Relaxed structures: Si0.375Ge0.53125Sn0.09375/Si on Si0.75Ge0.25(001)

Each layer is strained to the substrate's lattice, and an alloy is one quasirandom cell.

Bulk Si0.375Ge0.53125Sn0.09375, strained in its (001) plane (17 Ge, 12 Si and 3 Sn atoms), relaxed in r2SCAN+rVV10:
32
Lattice="7.7584 0 0 0 7.7584 0 0 0 11.5274" pbc="T T T"
Ge 0.013 3.916 0.684
Ge 3.872 3.886 0.66
Ge 7.718 7.721 0.683
Si 3.922 7.753 0.66
Ge 1.96 7.68 2.009
Ge 5.802 0.001 2.107
Si 1.949 3.976 2.07
Ge 5.814 3.885 2.164
Sn 1.916 1.948 3.556
Ge 5.834 1.895 3.577
Ge 1.949 5.828 3.564
Ge 5.799 5.872 3.589
Si 3.875 5.953 4.966
Ge 3.962 1.795 5.052
Ge 7.666 1.896 5.141
Ge 7.746 5.867 5.056
Sn 3.989 3.921 6.426
Ge 7.631 3.895 6.487
Si 3.863 7.71 6.517
Si 0.014 7.747 6.557
Si 1.949 0.012 7.928
Ge 5.81 7.752 7.932
Sn 1.871 3.865 8.054
Si 5.876 3.869 8.056
Si 5.805 1.932 9.375
Ge 5.831 5.811 9.405
Si 1.969 1.793 9.456
Ge 1.942 5.965 9.491
Si 3.901 1.896 10.795
Ge 7.75 1.905 10.79
Si 7.734 5.846 10.812
Si 3.918 5.859 10.823

A superlattice of the two layers (29 Ge, 63 Si and 4 Sn atoms), relaxed in r2SCAN:
96
Lattice="7.7584 0 0 0 7.7584 0 0 0 33.4615" pbc="T T T"
Ge 7.75 7.743 0.609
Ge -0.001 3.917 0.726
Ge 3.876 3.91 0.724
Si 3.885 7.748 0.663
Ge 1.939 7.681 2.023
Si 1.94 3.994 2.102
Ge 5.818 7.758 2.057
Ge 5.813 3.895 2.212
Ge 5.837 1.876 3.573
Sn 1.911 1.953 3.567
Ge 1.938 5.839 3.59
Ge 5.808 5.898 3.596
Si 3.879 5.965 4.973
Ge 3.964 1.79 5.056
Ge 7.742 5.874 5.08
Ge 7.662 1.893 5.151
Sn 3.992 3.922 6.43
Ge 7.629 3.893 6.501
Si 3.862 7.713 6.529
Si 0.015 7.751 6.572
Si 1.949 0.012 7.936
Ge 5.811 7.753 7.939
Sn 1.872 3.861 8.071
Si 5.877 3.867 8.071
Si 5.809 1.925 9.384
Ge 5.835 5.817 9.414
Si 1.967 1.78 9.47
Ge 1.938 5.972 9.505
Si 3.906 1.882 10.796
Ge 7.748 1.88 10.81
Si 3.922 5.862 10.825
Si 7.73 5.86 10.834
Ge 0.018 3.908 12.194
Ge 3.871 3.878 12.162
Si 3.937 7.748 12.202
Ge 7.706 7.714 12.28
Ge 5.813 3.875 13.649
Si 1.954 3.962 13.567
Ge 1.991 7.667 13.563
Ge 5.77 7.754 13.72
Sn 1.947 1.958 15.078
Ge 5.81 1.952 15.134
Ge 1.986 5.787 15.081
Ge 5.779 5.796 15.137
Ge 0.013 5.808 16.53
Ge 7.686 1.938 16.638
Si 3.872 5.798 16.559
Ge 3.951 1.947 16.654
Si 3.89 3.92 17.978
Si 7.749 3.899 17.976
Si 3.89 7.706 17.952
Si 7.748 7.727 17.966
Si 1.939 3.885 19.305
Si 5.82 3.909 19.328
Si 1.943 7.747 19.293
Si 5.816 7.723 19.315
Si 1.943 1.934 20.639
Si 5.815 1.934 20.634
Si 1.938 5.819 20.658
Si 5.82 5.819 20.694
Si 3.88 1.937 21.992
Si 7.757 1.937 21.985
Si 0.007 5.819 22.015
Si 3.871 5.819 22.015
Si 0.002 0.005 23.345
Si 3.876 0.004 23.35
Si 0.002 3.872 23.345
Si 3.876 3.874 23.348
Si 1.937 0.005 24.694
Si 5.82 0.003 24.69
Si 1.938 3.876 24.695
Si 5.819 3.878 24.691
Si 1.937 1.939 26.04
Si 5.82 1.94 26.038
Si 1.936 5.822 26.038
Si 5.82 5.822 26.037
Si 0 1.942 27.386
Si 3.877 1.938 27.377
Si 3.879 5.826 27.382
Si 7.757 5.823 27.39
Si -0.001 0.008 28.736
Si 3.877 0.008 28.734
Si 0 3.879 28.734
Si 3.876 3.878 28.713
Si 1.939 0.008 30.086
Si 5.817 0.017 30.081
Si 1.949 3.882 30.07
Si 5.806 3.874 30.062
Si 1.945 1.955 31.432
Si 5.81 1.957 31.442
Si 1.948 5.816 31.42
Si 5.807 5.815 31.39
Si 7.739 5.801 32.717
Si 3.871 1.937 32.802
Si 0.004 1.975 32.77
Si 3.896 5.84 32.761
